Relaxed structures: amorphous SiO2/HfO2 with an oxide layer of 75% La and 25% Ta

Each slab has the added oxide between SiO2 below and HfO2 above. Learned potentials melted, quenched and relaxed it. DFT then relaxed only its middle, for up to 12 steps.

A slab (Hf24La6O110Si24Ta2), relaxed in r2SCAN:
166
Lattice="10.5 0 0 0 10.5 0 0 0 29" pbc="T T F"
O 1.002 2.716 5.006
O 2.278 7.878 5.028
O 2.104 0.169 5.069
O 9.487 4.816 5.124
O 1.642 5.239 5.135
O 3.65 2.209 5.271
O 10.461 9.365 5.331
Si 0.465 4.179 5.548
Si 2.14 1.703 5.621
Si 1.547 9.244 5.61
O 4.192 6.049 5.713
Si 2.596 6.413 5.733
O 9.032 7.354 5.714
O 7.857 9.764 5.677
O 6.905 5.936 5.772
O 5.622 3.816 5.87
O 6.033 1.217 6.043
Si 8.516 5.862 5.985
Si 9.152 8.893 6.143
Si 4.952 2.414 6.219
Si 5.515 5.344 6.386
Si 6.982 0.121 6.745
O 0.287 3.91 7.139
O 1.738 9.137 7.213
O 2.01 1.713 7.257
O 2.138 6.531 7.288
O 8.753 5.523 7.549
O 6.092 9.52 7.575
O 8.085 0.843 7.729
O 4.447 2.524 7.77
O 9.304 9.105 7.778
O 5.449 5.414 8.022
O 3.814 0.083 8.137
Si 2.284 7.912 8.11
Si 9.769 4.477 8.239
Si 3.244 1.565 8.299
O 3.886 8.082 8.359
Si 4.805 9.402 8.546
Si 8.887 10.309 8.794
O 8.968 3.331 9.03
O 10.472 5.484 9.281
O 10.227 0.559 9.412
Si 6.03 5.512 9.51
O 1.647 7.476 9.553
O 2.877 2.24 9.733
O 7.144 6.618 9.796
O 6.529 4.002 9.861
O 5.3 9.653 10.012
O 8.198 9.654 10.094
Si 7.989 3.515 10.327
Si 1.095 6.093 10.266
O 2.092 4.776 10.462
O 4.878 5.845 10.671
Si 0.414 0.822 10.829
Si 2.166 3.209 10.802
O 0.683 2.462 11.028
O 1.795 10.495 10.982
O 7.88 2.168 11.212
La 8.697 7.201 11.257
O 8.711 4.573 11.353
La 6.491 0.084 11.526
O 0.356 6.545 11.608
Si 5.4 6.513 12.029
O 4.284 0.446 12.17
O 10.009 0.528 12.173
O 5.455 8.175 12.153
Si 2.833 10.325 12.244
O 2.842 3.074 12.284
O 6.74 5.971 12.742
O 2.835 8.745 12.656
La 9.403 3.13 12.926
O 8.507 8.99 13.197
O 4.237 6.48 13.266
Si 4.21 8.164 13.271
O 2.089 0.667 13.46
Si 9.239 10.377 13.463
Si 2.481 2.251 13.623
O 8.203 1.121 13.861
O 1.061 2.688 14.319
O 3.712 2.265 14.67
O 4.64 8.805 14.653
O 8.212 4.026 14.835
O 10.202 10.267 14.788
La 6.174 5.364 14.889
O 6.04 2.599 15.513
Hf 0.846 1.147 15.826
Ta 7.684 1.621 15.829
O 3.823 4.723 15.786
O 0.564 5.563 15.965
O 7.353 10.249 15.991
O 9.512 2.33 16.111
O 8.133 6.263 16.223
La 8.913 8.527 16.196
Ta 4.294 2.842 16.401
Hf 9.394 4.597 16.439
O 2.222 10.306 16.352
Hf 2.398 5.795 16.716
O 2.256 2.674 16.791
O 5.604 6.965 16.78
La 4.706 9.173 16.821
O 2.622 7.689 17.062
O 10.419 0.302 17.534
O 4.457 1.402 17.741
O 7.352 1.683 17.65
O 5.37 4.072 17.69
O 10.457 8.101 17.947
Hf 1.624 9.381 18.003
O 0.121 4.079 18.12
Hf 6.844 6.252 18.108
O 8.184 4.698 18.233
O 2.896 4.938 18.506
O 7.857 7.849 18.508
Hf 1.872 3.139 18.696
O 1.849 1.022 18.929
O 3.397 9.487 18.913
Hf 10.271 0.888 19.496
Hf 7.167 1.06 19.506
Hf 4.741 4.262 19.532
O 8.646 10.131 19.612
Hf 3.879 0.774 19.683
Hf 9.47 8.119 19.692
O 8.748 2.307 19.813
Hf 9.434 4.243 19.754
O 5.84 5.933 19.878
O 5.696 10.23 19.908
O 3.398 2.798 19.959
O 0.57 9.536 20.04
O 5.917 2.639 20.087
O 10.006 6.192 20.11
O 0.533 2.804 20.171
O 2.154 0.946 21.709
O 7.401 0.942 21.697
O 2.158 4.443 21.716
O 7.404 4.449 21.7
O 2.154 7.939 21.709
O 7.403 7.94 21.704
O 4.875 0.934 21.897
O 10.13 0.944 21.899
O 4.88 4.437 21.906
O 10.131 4.441 21.903
O 4.878 7.935 21.904
O 10.129 7.942 21.897
Hf 0.748 2.692 22.198
Hf 5.991 2.686 22.181
Hf 0.749 6.192 22.194
Hf 5.997 6.187 22.191
Hf 0.746 9.691 22.189
Hf 5.992 9.687 22.186
Hf 3.41 0.933 23.294
Hf 8.657 0.941 23.283
Hf 3.413 4.434 23.299
Hf 8.658 4.441 23.286
Hf 3.41 7.933 23.294
Hf 8.661 7.941 23.286
O 7.366 2.693 23.649
O 2.118 2.686 23.672
O 4.562 2.681 23.716
O 9.806 2.69 23.718
O 2.118 6.193 23.671
O 4.562 6.183 23.721
O 7.368 6.192 23.665
O 9.807 6.193 23.712
O 2.119 9.691 23.66
O 4.561 9.683 23.719
O 7.366 9.697 23.655
O 9.807 9.691 23.712

A slab (Hf24La6O110Si24Ta2), relaxed in r2SCAN:
166
Lattice="10.5 0 0 0 10.5 0 0 0 29" pbc="T T F"
O 3.56 4.599 5.035
O 1.228 3.155 5.238
O 6.222 5.467 5.289
O 5.62 2.829 5.361
O 1.014 5.761 5.388
O 0.452 0.403 5.632
O 6.392 0.08 5.746
Si 5.069 4.354 5.681
Si 2.032 4.522 5.687
O 8.871 6.285 5.703
O 6.923 8.059 5.81
O 0.21 8.219 5.893
Si 7.275 6.494 6.044
Si 0.953 1.858 6.199
Si 10.4 6.647 6.189
Si 6.131 1.59 6.313
Si 7.186 9.444 6.625
Si 10.399 9.663 6.565
O 8.786 9.761 6.736
O 2.431 1.623 6.808
O 7.603 1.926 6.872
O 10.278 2.245 7.253
O 4.848 4.446 7.288
O 2.263 4.556 7.299
O 5.017 1.381 7.467
O 8.531 4.134 7.628
O 7.056 6.276 7.636
Si 8.781 2.547 7.76
O 0.083 6.417 7.799
Si 3.51 1.493 8.001
O 0.661 9.747 8.011
O 6.623 9.384 8.16
Si 3.548 4.322 8.258
Si 7.683 5.137 8.567
O 3.064 0.186 8.81
O 3.448 2.837 8.905
O 9.147 8.096 9.08
Si 1.514 10.331 9.233
O 8.431 2.252 9.319
Si 9.953 6.683 9.253
Si 7.757 8.951 9.32
O 3.584 5.432 9.447
O 8.771 5.662 9.639
O 0.802 1.21 9.683
O 6.551 4.725 9.677
O 8.364 10.302 9.906
O 0.613 6.205 10.281
O 6.808 8.055 10.257
O 1.485 9.332 10.512
Si 8.145 1.249 10.585
O 0.756 3.385 10.989
Si 0.456 1.813 11.144
Si 3.654 5.694 11.052
Si 6.562 4.97 11.295
Si 0.8 4.991 11.396
O 6.848 1.206 11.511
O 3.885 7.228 11.533
O 9.418 1.538 11.593
O 4.931 4.824 11.617
O 2.361 5.157 11.808
Si 7.012 7.983 11.857
Si 1.63 9.742 12.086
O 1.296 0.853 12.209
O 7.287 3.865 12.163
O 6.864 6.365 12.15
O 8.331 8.649 12.379
O 5.71 8.778 12.497
O 3.202 9.63 12.494
O 10.272 5.206 12.556
Si 4.163 8.344 12.699
La 5.289 2.501 12.856
O 0.766 8.71 12.996
La 7.771 10.392 13.826
O 3.666 3.812 13.953
La 8.915 4.376 14.049
O 3.977 7.777 14.211
Si 0.185 8.062 14.393
O 5.968 1.287 14.521
O 8.602 2.204 14.675
La 5.573 5.942 14.711
O 9.637 6.809 14.672
O 6.419 3.787 14.779
O 6.871 8.325 14.907
O 9.785 9.244 15.105
O 0.975 3.889 15.333
O 1.412 7.618 15.336
Ta 2.828 3.695 15.598
Ta 7.09 2.301 15.889
O 3.584 5.519 16.011
Hf 8.319 7.797 15.993
O 7.346 5.992 16.059
O 7.6 0.454 16.19
O 3.55 2.081 16.201
Hf 3.211 7.882 16.177
O 2.83 9.721 16.592
O 8.175 3.629 17.038
La 0.188 0.068 17.11
La 0.431 5.395 17.176
O 4.83 7.283 17.495
O 5.905 1.91 17.623
O 8.559 9.063 17.591
Hf 3.844 0.647 17.724
O 2.369 4.111 17.666
O 9.043 6.603 17.792
O 2.177 6.976 17.8
O 5.521 4.588 17.931
O 5.458 9.839 17.886
O 1.909 1.33 18.04
O 9.066 1.243 18.108
Hf 7.39 5.293 18.054
Hf 7.275 0.173 18.24
Hf 3.779 5.511 18.283
O 0.126 3.925 18.931
O 0.284 9.181 18.955
Hf 5.31 8.346 19.313
O 3.481 9.351 19.305
Hf 9.092 2.697 19.422
Hf 1.918 2.815 19.358
Hf 5.555 3.002 19.43
Hf 8.975 7.989 19.357
Hf 1.886 8.13 19.485
O 3.954 1.564 19.611
O 7.441 3.988 19.587
O 7.165 6.717 19.61
O 3.756 4.065 19.729
O 7.222 9.222 19.692
O 7.162 1.49 19.878
O 0.232 6.818 19.905
O 3.793 6.816 19.878
O 0.286 1.651 20.009
O 1.993 2.676 21.514
O 5.496 2.679 21.511
O 8.987 2.682 21.515
O 2.009 7.925 21.507
O 5.503 7.929 21.507
O 8.995 7.93 21.514
O 1.998 0.15 21.703
O 5.502 0.153 21.702
O 9 0.152 21.705
O 2.002 5.398 21.707
O 5.502 5.4 21.709
O 9.001 5.404 21.717
Hf 0.249 1.266 21.996
Hf 3.75 1.267 21.992
Hf 7.25 1.271 21.994
Hf 0.254 6.513 21.997
Hf 3.753 6.516 21.993
Hf 7.25 6.519 21.999
Hf 1.999 3.93 23.099
Hf 5.498 3.93 23.099
Hf 8.997 3.931 23.104
Hf 2.004 9.178 23.092
Hf 5.503 9.181 23.091
Hf 9.001 9.183 23.097
O 0.243 2.634 23.47
O 3.748 2.636 23.466
O 7.243 2.638 23.472
O 0.253 5.076 23.529
O 3.748 5.079 23.525
O 7.248 5.081 23.529
O 0.258 7.884 23.463
O 3.757 7.887 23.465
O 7.247 7.889 23.471
O 0.251 10.325 23.522
O 3.751 10.329 23.517
O 7.253 10.332 23.519

A slab (Hf24La6O110Si24Ta2), relaxed in r2SCAN:
166
Lattice="10.5 0 0 0 10.5 0 0 0 29" pbc="T T F"
O 8.038 7.598 5.025
O 9.515 9.741 5.048
O 1.297 8.131 5.111
O 1.614 5.299 5.228
O 1.598 0.231 5.275
O 8.597 4.931 5.411
O 2.584 2.646 5.525
O 6.602 9.758 5.504
Si 0.568 9.525 5.608
Si 8.099 9.102 5.655
O 4.185 0.449 5.986
O 0.085 3.268 6.023
Si 1.607 3.85 6.033
Si 8.619 6.443 5.989
Si 1.216 6.733 5.951
Si 2.69 1.112 6.108
O 10.165 6.702 6.391
Si 9.147 3.828 6.486
Si 5.559 10.349 6.644
O 7.977 2.748 6.652
O 0.426 9.484 7.234
O 2.138 6.81 7.286
O 8.351 9.051 7.267
O 6.371 1.012 7.391
O 7.773 6.522 7.362
O 2.039 4.202 7.551
O 2.243 1.185 7.677
Si 7.746 1.691 7.848
O 9.152 0.88 7.852
O 5.19 9.317 7.876
O 9.245 4.48 7.995
Si 9.56 9.828 8.022
Si 2.451 5.575 8.299
O 4.397 2.902 8.406
Si 8.066 5.465 8.542
O 4.051 5.562 8.544
O 6.657 4.666 8.621
Si 3.266 1.793 8.913
Si 5.077 4.315 8.96
O 7.407 2.086 9.368
O 9.881 9.414 9.513
Si 4.893 9.523 9.459
O 4.111 0.491 9.552
O 1.647 5.813 9.661
O 8.297 6.345 9.89
O 2.319 2.589 10.005
O 3.948 8.387 10.18
O 6.352 9.107 10.201
O 5.175 4.057 10.555
Si 7.783 2.026 10.931
Si 9.703 9.98 11.014
O 8.913 0.849 11.119
Hf 7.373 7.669 11.087
O 8.475 3.462 11.187
La 0.528 6.795 11.351
Si 1.901 3.233 11.47
O 8.991 8.645 11.601
O 0.684 10.075 11.638
O 0.465 4.081 11.711
O 4.943 6.301 11.714
Si 4.029 7.712 11.671
O 6.589 1.705 11.944
O 3.018 4.317 11.971
Si 4.627 4.623 11.956
Si 9.384 4.175 12.312
O 2.577 7.438 12.257
O 1.808 1.911 12.376
O 9.038 5.767 12.45
O 4.822 8.81 12.607
Si 1.218 0.488 12.896
O 5.368 3.765 13.134
O 7.129 7.854 13.092
O 9.09 3.481 13.716
O 0.135 7.469 13.732
Si 6.063 8.979 13.662
O 2.365 10.261 13.746
Ta 5.968 1.982 13.815
O 0.049 0.836 13.944
O 6.627 10.452 13.931
O 4.343 5.95 14.433
Hf 8.825 6.962 14.467
O 4.475 1.44 14.599
La 2.159 8.014 14.618
O 2.687 3.369 14.783
O 6.999 5.943 15.037
O 5.502 8.293 15.055
Si 5.567 6.617 15.255
O 7.072 2.353 15.352
O 8.358 8.527 15.514
La 9.088 0.158 15.637
La 1.976 1.36 15.622
O 2.009 5.894 15.627
Hf 8.724 3.744 15.656
Ta 3.438 4.668 15.738
O 9.528 5.579 15.787
O 0.806 9.468 15.949
O 10.07 2.569 16.262
O 5.192 3.986 16.485
O 4.992 6.608 16.789
O 7.404 0.655 17.547
O 2.663 4.138 17.505
Hf 6.105 2.302 17.56
O 7.651 3.882 17.617
La 0.729 5.709 17.583
La 6.158 9.08 17.559
O 2.208 0.332 17.744
O 2.26 7.621 17.688
O 7.258 7.047 17.915
Hf 0.909 9.234 17.907
O 4.788 0.9 17.977
O 9.808 10.386 18.013
Hf 6.034 5.367 18.078
O 10.126 7.732 18.401
O 5.204 3.524 18.917
O 4.513 9.001 19.172
Hf 3.365 0.348 19.312
Hf 8.532 0.564 19.339
O 9.68 5.365 19.281
O 4.528 5.901 19.283
Hf 3.344 4.018 19.417
Hf 8.547 7.148 19.401
Hf 3.252 7.439 19.401
O 9.762 2.164 19.523
Hf 8.626 3.719 19.485
O 7.63 9.128 19.727
O 7.168 2.108 19.759
O 2.565 2.174 19.834
O 2.048 5.644 19.844
O 7.203 5.478 19.898
O 1.977 9.204 19.855
O 3.224 0.379 21.515
O 8.474 0.379 21.519
O 3.221 3.879 21.517
O 8.474 3.879 21.52
O 3.224 7.379 21.513
O 8.476 7.378 21.519
O 0.695 0.379 21.707
O 5.946 0.379 21.711
O 0.694 3.88 21.711
O 5.944 3.877 21.71
O 0.695 7.38 21.71
O 5.948 7.378 21.71
Hf 1.81 2.13 21.998
Hf 7.061 2.129 22.003
Hf 1.809 5.63 21.997
Hf 7.061 5.627 22.001
Hf 1.811 9.129 21.996
Hf 7.062 9.128 22
Hf 4.474 0.377 23.1
Hf 9.727 0.378 23.102
Hf 4.473 3.877 23.101
Hf 9.724 3.878 23.105
Hf 4.474 7.378 23.098
Hf 9.725 7.379 23.103
O 0.372 2.127 23.524
O 3.179 2.131 23.473
O 5.621 2.128 23.528
O 8.43 2.131 23.478
O 0.371 5.629 23.526
O 3.178 5.633 23.472
O 5.619 5.627 23.523
O 8.428 5.63 23.477
O 0.372 9.129 23.523
O 3.179 9.132 23.47
O 5.621 9.127 23.523
O 8.43 9.131 23.476

A slab (Hf24La6O110Si24Ta2), relaxed in r2SCAN:
166
Lattice="10.5 0 0 0 10.5 0 0 0 30" pbc="T T F"
O 3.55 8.438 5.436
O 6.117 7.909 5.497
O 0.806 8.001 5.63
O 8.722 7.001 5.668
O 2.307 5.9 5.877
O 5.354 0.035 6.095
O 6.654 5.325 6.138
Si 2.321 7.546 6.058
Si 4.986 8.916 6.122
Si 7.18 6.887 6.228
O 6.625 2.439 6.499
Si 10.06 7.42 6.534
Si 6.469 0.862 7.02
O 7.717 10.283 6.963
O 0.992 3.598 7.071
Si 6.401 3.985 7.08
Si 1.484 5.181 7.125
O 0.138 6.085 7.295
O 4.889 4.062 7.65
O 9.618 8.591 7.586
O 7.299 7.582 7.713
O 2.421 7.739 7.672
O 4.834 8.659 7.728
Si 8.091 9.01 7.951
O 7.447 4.266 8.28
Si 1.266 2.675 8.405
O 2.571 5.163 8.351
O 0.709 1.144 8.518
Si 3.432 8.661 8.523
O 2.777 10.134 8.515
O 6.251 1.048 8.644
O 2.889 2.609 8.597
Si 3.678 4.028 8.717
O 7.601 9.315 9.423
Si 1.589 0.182 9.517
O 0.703 3.527 9.679
Si 7.769 4.579 9.86
O 3.844 8.042 9.933
Si 6.757 0.716 10.187
O 4.152 4.129 10.236
O 0.234 10.036 10.197
O 8.708 3.406 10.349
O 8.536 6.008 10.262
La 6.073 7.739 10.255
O 8.33 0.908 10.476
O 2.479 0.716 10.755
O 6.059 2.094 10.803
O 6.445 4.668 10.822
Si 10.208 3.361 10.936
Si 9.706 0.439 11.136
Si 5.33 3.453 11.152
O 6.1 10.072 11.175
O 10.397 1.882 11.568
Si 9.379 6.148 11.722
O 10.299 4.751 11.852
O 10.289 7.482 11.85
Si 2.635 0.234 12.314
O 9.445 9.95 12.395
O 5.568 7.967 12.455
O 1.523 9.565 12.483
O 4.646 3.303 12.585
Si 5.58 9.591 12.725
O 4.052 10.104 12.676
Si 0.096 8.844 12.765
O 8.28 6.206 12.883
O 2.546 1.606 13.155
La 4.056 6.1 13.417
Si 3.521 2.781 13.739
O 1.873 6.874 13.925
O 2.701 4.146 13.953
O 6.407 10.09 13.976
O 6.152 4.941 14.075
Si 7.586 5.658 14.309
O 0.054 8.572 14.362
O 0.257 2.642 14.613
La 0.55 4.916 14.732
O 8.597 4.554 14.908
O 4.347 2.202 14.99
Si 1.558 8.063 14.999
O 2.622 9.242 15.103
O 7.261 6.924 15.275
O 4.133 6.56 15.48
La 6.723 2.741 15.558
La 7.705 9.409 16.01
O 8.707 1.354 16.077
Ta 10.405 2.161 16.343
La 3.672 0.212 16.401
O 1.237 7.396 16.439
Hf 5.654 6.364 16.575
O 6.065 0.749 16.845
O 1.235 0.929 16.776
O 0.588 3.986 16.799
O 6.055 4.377 16.992
O 9.26 8.006 17.075
O 5.942 8.303 17.162
Ta 0.181 7.595 18.085
O 9.89 5.832 18.4
O 10.166 2.33 18.465
O 4.81 6.254 18.479
O 2.754 10.057 18.473
O 7.549 2.723 18.655
O 1.895 6.13 18.702
O 0.138 9.53 18.715
O 7.761 9.688 18.655
Hf 6.5 0.909 18.816
O 2.207 2.693 18.752
Hf 0.886 4.377 18.837
O 7.255 6.162 18.865
Hf 1.128 0.814 18.953
Hf 6.172 4.33 19.058
O 5.056 2.317 19.172
Hf 6.202 8.019 19.183
O 5.277 9.966 19.493
Hf 3.401 6.209 20.095
O 9.97 7.686 20.07
Hf 8.92 2.539 20.194
Hf 8.793 6.022 20.183
Hf 9.074 9.565 20.211
Hf 3.477 2.813 20.274
O 10.009 4.277 20.341
Hf 3.482 9.477 20.275
O 4.651 4.52 20.353
O 10.158 0.836 20.465
O 4.708 7.78 20.474
O 2.481 0.88 20.671
O 7.568 0.916 20.659
O 7.482 4.314 20.69
O 2.181 4.428 20.658
O 2.248 7.928 20.685
O 7.569 7.965 20.716
O 8.689 2.642 22.35
O 3.441 6.134 22.35
O 8.689 6.139 22.349
O 3.443 9.635 22.345
O 8.695 9.637 22.349
O 3.44 2.645 22.351
O 0.91 2.638 22.541
O 6.16 2.639 22.544
O 0.911 6.137 22.541
O 6.162 6.137 22.546
O 0.915 9.638 22.548
O 6.166 9.636 22.538
Hf 2.027 0.889 22.83
Hf 7.278 0.889 22.826
Hf 2.03 4.388 22.832
Hf 7.279 4.388 22.832
Hf 2.03 7.886 22.828
Hf 7.282 7.887 22.831
Hf 4.692 2.638 23.937
Hf 9.941 2.638 23.935
Hf 4.692 6.136 23.938
Hf 9.943 6.137 23.935
Hf 4.695 9.635 23.93
Hf 9.942 9.636 23.937
O 3.396 0.89 24.301
O 8.643 0.891 24.302
O 3.397 4.395 24.311
O 8.647 4.395 24.308
O 3.399 7.888 24.3
O 8.649 7.889 24.307
O 0.586 0.889 24.359
O 5.837 0.885 24.351
O 0.59 4.385 24.358
O 5.841 4.384 24.362
O 0.592 7.885 24.358
O 5.842 7.889 24.358

A slab (Hf24La6O110Si24Ta2), relaxed in r2SCAN:
166
Lattice="10.5 0 0 0 10.5 0 0 0 30" pbc="T T F"
O 10.174 3.996 5.45
O 0.719 6.55 5.518
O 10.313 9.225 5.611
O 9.475 1.37 5.842
O 7.575 3.194 5.752
O 2.319 4.42 5.829
O 6.128 1.006 5.928
O 4.923 3.544 6.103
Si 0.816 5 6.083
Si 9.132 2.937 6.159
Si 0.765 8.012 6.222
O 2.261 8.677 6.282
Si 6.217 2.586 6.429
O 4.152 6.164 6.371
Si 10.264 0.127 6.495
O 5.412 8.695 6.505
Si 3.755 4.588 6.602
O 3.888 0.28 6.682
O 1.303 0.606 6.711
Si 5.433 10.312 6.823
Si 2.505 10.096 7.084
Si 4.936 7.294 7.248
O 0.504 5.069 7.681
O 6.242 6.45 7.695
O 9.269 3.171 7.763
O 0.287 7.834 7.766
O 9.679 10.195 7.958
O 6.409 2.52 8.055
O 8.171 8.088 8.116
O 3.454 4.271 8.165
O 6.099 10.469 8.306
Si 9.75 4.507 8.548
Si 9.619 8.668 8.516
O 4.032 7.667 8.552
O 8.523 5.543 8.674
Si 7.463 6.754 8.688
O 2.544 9.824 8.676
Si 6.594 1.3 9.116
Si 3.368 8.745 9.57
O 8.05 1.465 9.76
Si 3.278 4.108 9.752
O 2.133 2.923 9.945
O 10.203 4.057 10.017
O 9.922 8.561 10.089
O 7.009 7.027 10.238
O 5.532 1.392 10.346
O 2.514 5.453 10.255
O 4.524 9.449 10.438
O 4.603 3.936 10.591
O 2.366 8.009 10.619
Si 0.705 2.976 10.658
O 0.007 1.494 10.789
Si 8.896 1.279 11.133
Si 4.707 0.304 11.313
Si 2.542 6.59 11.368
Si 9.512 8.916 11.606
O 8.62 10.255 11.587
O 3.276 0.871 11.778
Si 7.343 6.685 11.818
O 7.611 5.13 12.004
La 6.166 3.324 12.09
O 0.833 3.42 12.227
O 8.672 7.641 12.223
O 8.488 2.302 12.283
O 1.235 6.207 12.316
O 3.815 6.615 12.33
O 5.678 0.177 12.575
O 0.219 9.175 12.648
O 6.211 7.199 12.899
Si 1.138 4.757 13.112
La 1.631 0.68 13.22
Si 4.896 6.422 13.534
O 2.577 4.511 13.765
O 5.35 4.877 13.79
O 10.451 5.018 14.157
La 10.392 7.434 14.283
O 6.78 2.382 14.478
O 4.16 2.488 14.556
La 9.047 3.052 14.555
O 2.884 10.047 14.712
La 5.344 0.396 14.776
O 1.494 2.443 14.907
Si 2.822 3.355 14.925
O 4.343 6.967 14.95
Hf 5.735 3.755 15.541
O 7.692 4.595 15.644
O 9.432 0.879 15.698
O 8.91 7.449 15.917
O 1.357 8.172 15.955
O 3.393 4.282 16.149
Ta 2.678 9.502 16.596
O 4.026 0.378 16.846
O 6.768 0.366 16.811
Hf 3.782 6.219 16.837
Hf 7.565 6.32 16.809
O 5.631 5.245 16.991
Ta 8.553 0.56 17.266
O 5.664 2.725 17.279
O 3.826 8.242 17.366
O 6.376 7.696 17.527
O 2.075 6.167 17.95
La 0.188 7.629 18.029
O 1.608 9.782 18.129
O 8.66 2.125 18.258
O 8.813 6.135 18.327
Hf 5.257 0.976 18.371
O 9.14 9.607 18.355
O 3.726 2.416 18.885
Hf 5.181 4.021 18.878
O 4.401 6.047 18.878
Hf 5.303 8.246 19.132
O 6.529 10 19.242
O 4.116 10.077 19.451
O 6.913 4.578 19.625
O 6.151 2.203 19.809
Hf 2.645 6.085 20.021
O 1.44 7.753 20.036
O 1.444 4.452 20.053
Hf 8.057 2.658 20.152
Hf 8.153 6.045 20.233
Hf 8.157 9.425 20.206
Hf 2.351 9.572 20.163
Hf 2.394 2.785 20.283
O 6.817 7.643 20.29
O 1.701 0.908 20.477
O 9.322 7.785 20.63
O 8.88 0.808 20.685
O 3.992 4.258 20.672
O 9.172 4.291 20.725
O 3.92 7.825 20.676
O 2.793 2.566 22.319
O 8.044 2.568 22.324
O 2.785 6.052 22.322
O 8.035 6.052 22.324
O 2.792 9.556 22.321
O 8.044 9.556 22.322
O 0.068 2.558 22.514
O 5.318 2.561 22.517
O 0.061 6.054 22.518
O 5.311 6.06 22.523
O 0.068 9.552 22.51
O 5.314 9.557 22.517
Hf 4.203 0.81 22.805
Hf 9.454 0.805 22.804
Hf 4.197 4.308 22.809
Hf 9.444 4.304 22.81
Hf 4.197 7.807 22.809
Hf 9.449 7.803 22.806
Hf 1.535 2.557 23.902
Hf 6.786 2.56 23.906
Hf 1.53 6.052 23.906
Hf 6.781 6.058 23.91
Hf 1.534 9.553 23.902
Hf 6.784 9.557 23.904
O 0.387 0.803 24.329
O 2.826 0.809 24.27
O 5.637 0.808 24.332
O 8.077 0.809 24.271
O 0.38 4.304 24.336
O 2.821 4.306 24.28
O 5.63 4.308 24.338
O 8.071 4.308 24.285
O 0.383 7.806 24.334
O 2.822 7.805 24.277
O 5.633 7.812 24.339
O 8.074 7.805 24.275
